Relaxed surfaces of ScNi4As2 (P42/mnm)

Miller indices refer to the conventional cell with roughly a = 7.0 Å, c = 3.7 Å. A slab's termination, or an adsorbate's site, needn't be the most stable one. Unless it was free, the lattice is the bulk crystal's, which may come from another functional.

A (211) slab (12 As, 24 Ni and 6 Sc atoms), relaxed in RPBE:
42
Lattice="8.106 0 0 -3.5348 9.8078 0 0 0 21.4281" pbc="T T F"
As 4.038 1.989 7.478
As -0.033 1.578 7.637
Ni 1.586 9.719 7.591
Ni 2.993 7.259 8.119
Ni 1.918 2.777 8.179
As 0.77 7.656 8.334
Sc -1.214 9.701 8.447
Ni -0.365 3.738 8.511
Sc 4.328 4.662 8.491
Ni 1.456 5.366 8.481
Ni -0.983 6.167 8.669
As 5.179 7.417 8.666
Ni 6.004 1.848 8.899
Ni 3.906 9.505 8.884
Ni 3.626 2.054 9.912
Ni 1.402 9.499 10.013
As 2.225 4.004 10.21
As 6.26 3.777 10.281
Sc 0.518 1.95 10.714
Ni 0.13 5.095 10.684
Sc 2.804 6.853 10.714
Ni -0.148 7.604 10.655
Ni -2.629 8.612 10.744
Ni 5.756 6.103 10.774
As 2.883 0.122 11.147
As 3.383 9.703 11.218
Ni 4.206 4.208 11.415
Ni 5.516 1.845 11.516
Ni 3.139 2.051 12.529
Ni 1.702 4.202 12.544
As 0.428 6.29 12.762
Ni -1.515 7.54 12.759
Ni 1.402 0.161 12.917
Ni 4.152 8.341 12.947
Sc 1.28 9.045 12.937
Sc -1.284 4.006 12.981
As 4.838 6.05 13.094
Ni 7.224 1.122 13.249
Ni 2.615 6.448 13.309
As 1.069 2.321 13.791
Ni 4.022 3.988 13.837
As 5.105 1.911 13.95

A (211) slab with H added as an adsorbate (12 As, 1 H, 24 Ni and 6 Sc atoms), relaxed in RPBE with the first 23 atoms held:
43
Lattice="8.106 0 0 -3.5348 9.8078 0 0 0 21.4281" pbc="T T F"
As 4.038 1.989 6.228
Ni 1.586 9.719 6.341
As -0.033 1.578 6.387
Ni 1.918 2.777 6.929
Ni 2.993 7.259 6.869
As 0.77 7.656 7.084
Sc 4.328 4.662 7.241
Ni 1.456 5.366 7.231
Sc -1.214 9.701 7.197
Ni -0.365 3.738 7.261
Ni -0.983 6.167 7.419
As 5.179 7.417 7.416
Ni 6.004 1.848 7.649
Ni 3.906 9.505 7.634
Ni 3.626 2.054 8.662
Ni 1.402 9.499 8.763
As 6.26 3.777 9.031
As 2.225 4.004 8.96
Ni 0.13 5.095 9.434
Ni -0.148 7.604 9.405
Sc 0.518 1.95 9.464
Ni 5.756 6.103 9.524
Sc 2.804 6.853 9.464
Ni -2.664 8.598 9.529
As 2.869 0.119 9.884
As 3.383 9.7 9.983
Ni 4.211 4.204 10.162
Ni 5.517 1.843 10.26
Ni 3.136 2.059 11.263
Ni 1.738 4.261 11.298
As 0.428 6.306 11.498
Ni -1.531 7.536 11.513
Ni 1.406 0.175 11.667
Sc -1.259 4.005 11.727
Sc 1.249 9.089 11.693
As 4.824 6.034 11.8
Ni 4.151 8.366 11.79
Ni 7.239 1.17 11.997
Ni 2.599 6.477 12.174
As 1.088 2.353 12.527
Ni 4.003 4.003 12.594
As 5.101 1.933 12.688
H 2.841 8.019 12.737

A (211) slab with H added as an adsorbate (12 As, 1 H, 24 Ni and 6 Sc atoms), relaxed in RPBE with the first 23 atoms held:
43
Lattice="8.106 0 0 -3.5348 9.8078 0 0 0 21.4281" pbc="T T F"
As 4.038 1.989 6.228
Ni 1.586 9.719 6.341
As -0.033 1.578 6.387
Ni 1.918 2.777 6.929
Ni 2.993 7.259 6.869
As 0.77 7.656 7.084
Sc 4.328 4.662 7.241
Ni 1.456 5.366 7.231
Sc -1.214 9.701 7.197
Ni -0.365 3.738 7.261
Ni -0.983 6.167 7.419
As 5.179 7.417 7.416
Ni 6.004 1.848 7.649
Ni 3.906 9.505 7.634
Ni 3.626 2.054 8.662
Ni 1.402 9.499 8.763
As 6.26 3.777 9.031
As 2.225 4.004 8.96
Ni 0.13 5.095 9.434
Ni -0.148 7.604 9.405
Sc 0.518 1.95 9.464
Ni 5.756 6.103 9.524
Sc 2.804 6.853 9.464
Ni -2.62 8.611 9.488
As 2.881 0.119 9.902
As 3.391 9.678 9.991
Ni 4.209 4.186 10.158
Ni 5.52 1.834 10.256
Ni 3.13 2.066 11.255
Ni 1.71 4.242 11.281
As 0.418 6.303 11.502
Ni -1.531 7.533 11.575
Ni 1.453 0.201 11.748
Sc -1.285 4.017 11.731
Sc 1.277 9.054 11.694
As 4.797 6.013 11.784
Ni 4.187 8.362 11.774
Ni 7.237 1.167 11.989
Ni 2.601 6.494 12.059
As 1.076 2.377 12.535
Ni 3.992 3.979 12.59
H -2.377 8.602 12.589
As 5.104 1.918 12.685

A (211) slab with H added as an adsorbate (12 As, 1 H, 24 Ni and 6 Sc atoms), relaxed in RPBE with the first 23 atoms held:
43
Lattice="8.106 0 0 -3.5348 9.8078 0 0 0 21.4281" pbc="T T F"
As 4.038 1.989 6.228
Ni 1.586 9.719 6.341
As -0.033 1.578 6.387
Ni 1.918 2.777 6.929
Ni 2.993 7.259 6.869
As 0.77 7.656 7.084
Sc 4.328 4.662 7.241
Ni 1.456 5.366 7.231
Sc -1.214 9.701 7.197
Ni -0.365 3.738 7.261
Ni -0.983 6.167 7.419
As 5.179 7.417 7.416
Ni 6.004 1.848 7.649
Ni 3.906 9.505 7.634
Ni 3.626 2.054 8.662
Ni 1.402 9.499 8.763
As 6.26 3.777 9.031
As 2.225 4.004 8.96
Ni 0.13 5.095 9.434
Ni -0.148 7.604 9.405
Sc 0.518 1.95 9.464
Ni 5.756 6.103 9.524
Sc 2.804 6.853 9.464
Ni -2.634 8.616 9.499
As 2.87 0.116 9.913
As 3.379 9.7 9.965
Ni 4.21 4.199 10.167
Ni 5.545 1.843 10.288
Ni 3.13 2.045 11.283
Ni 1.726 4.246 11.267
As 0.429 6.298 11.507
Ni -1.511 7.534 11.499
Ni 1.424 0.177 11.743
Sc -1.281 4.012 11.737
Ni 4.148 8.345 11.748
Sc 1.287 9.051 11.692
As 4.831 6.051 11.832
Ni 7.219 1.09 12.076
Ni 2.613 6.463 12.06
As 1.073 2.405 12.506
Ni 4.009 3.999 12.59
As 5.098 1.927 12.707
H 4.623 9.61 12.737

A (211) slab with CH3 added as an adsorbate (12 As, 1 C, 3 H, 24 Ni and 6 Sc atoms), relaxed in RPBE with the first 23 atoms held:
46
Lattice="8.106 0 0 -3.5348 9.8078 0 0 0 21.4281" pbc="T T F"
As 4.038 1.989 6.228
Ni 1.586 9.719 6.341
As -0.033 1.578 6.387
Ni 1.918 2.777 6.929
Ni 2.993 7.259 6.869
As 0.77 7.656 7.084
Sc 4.328 4.662 7.241
Ni 1.456 5.366 7.231
Sc -1.214 9.701 7.197
Ni -0.365 3.738 7.261
Ni -0.983 6.167 7.419
As 5.179 7.417 7.416
Ni 6.004 1.848 7.649
Ni 3.906 9.505 7.634
Ni 3.626 2.054 8.662
Ni 1.402 9.499 8.763
As 6.26 3.777 9.031
As 2.225 4.004 8.96
Ni 0.13 5.095 9.434
Ni -0.148 7.604 9.405
Sc 0.518 1.95 9.464
Ni 5.756 6.103 9.524
Sc 2.804 6.853 9.464
Ni -2.681 8.594 9.55
As 2.873 0.109 9.899
As 3.384 9.695 9.997
Ni 5.509 1.84 10.248
Ni 4.215 4.198 10.151
Ni 3.137 2.062 11.256
Ni 1.749 4.282 11.295
As 0.441 6.323 11.468
Ni -1.529 7.543 11.519
Ni 1.39 0.196 11.664
Sc -1.256 4.029 11.716
Sc 1.293 9.085 11.725
As 4.815 6.051 11.765
Ni 4.107 8.385 11.854
Ni 7.254 1.243 11.958
Ni 2.597 6.476 12.241
As 1.109 2.378 12.545
Ni 3.997 4.029 12.584
As 5.105 1.965 12.676
C 2.854 8.08 13.56
H 2.052 8.791 13.874
H 3.777 8.501 14.009
H 2.661 7.143 14.146

A (211) slab with CH3 added as an adsorbate (12 As, 1 C, 3 H, 24 Ni and 6 Sc atoms), relaxed in RPBE with the first 23 atoms held:
46
Lattice="8.106 0 0 -3.5348 9.8078 0 0 0 21.4281" pbc="T T F"
As 4.038 1.989 6.228
Ni 1.586 9.719 6.341
As -0.033 1.578 6.387
Ni 1.918 2.777 6.929
Ni 2.993 7.259 6.869
As 0.77 7.656 7.084
Sc 4.328 4.662 7.241
Ni 1.456 5.366 7.231
Sc -1.214 9.701 7.197
Ni -0.365 3.738 7.261
Ni -0.983 6.167 7.419
As 5.179 7.417 7.416
Ni 6.004 1.848 7.649
Ni 3.906 9.505 7.634
Ni 3.626 2.054 8.662
Ni 1.402 9.499 8.763
As 6.26 3.777 9.031
As 2.225 4.004 8.96
Ni 0.13 5.095 9.434
Ni -0.148 7.604 9.405
Sc 0.518 1.95 9.464
Ni 5.756 6.103 9.524
Sc 2.804 6.853 9.464
Ni -2.626 8.623 9.5
As 2.906 0.117 9.909
As 3.37 9.692 9.985
Ni 4.219 4.192 10.162
Ni 5.523 1.843 10.25
Ni 3.151 2.069 11.258
Ni 1.775 4.324 11.303
As 0.425 6.302 11.463
Ni -1.562 7.49 11.514
Ni 1.427 0.176 11.673
Sc -1.292 4.062 11.724
Ni 4.179 8.372 11.708
As 4.685 6.051 11.781
Sc 1.279 9.053 11.826
Ni 7.272 1.197 11.963
Ni 2.494 6.678 12.394
As 1.116 2.383 12.512
Ni 3.987 3.995 12.607
As 5.138 1.961 12.669
C 1.945 7.906 13.92
H 0.949 8.41 14.012
H 2.702 8.586 14.335
H 1.849 7.042 14.602
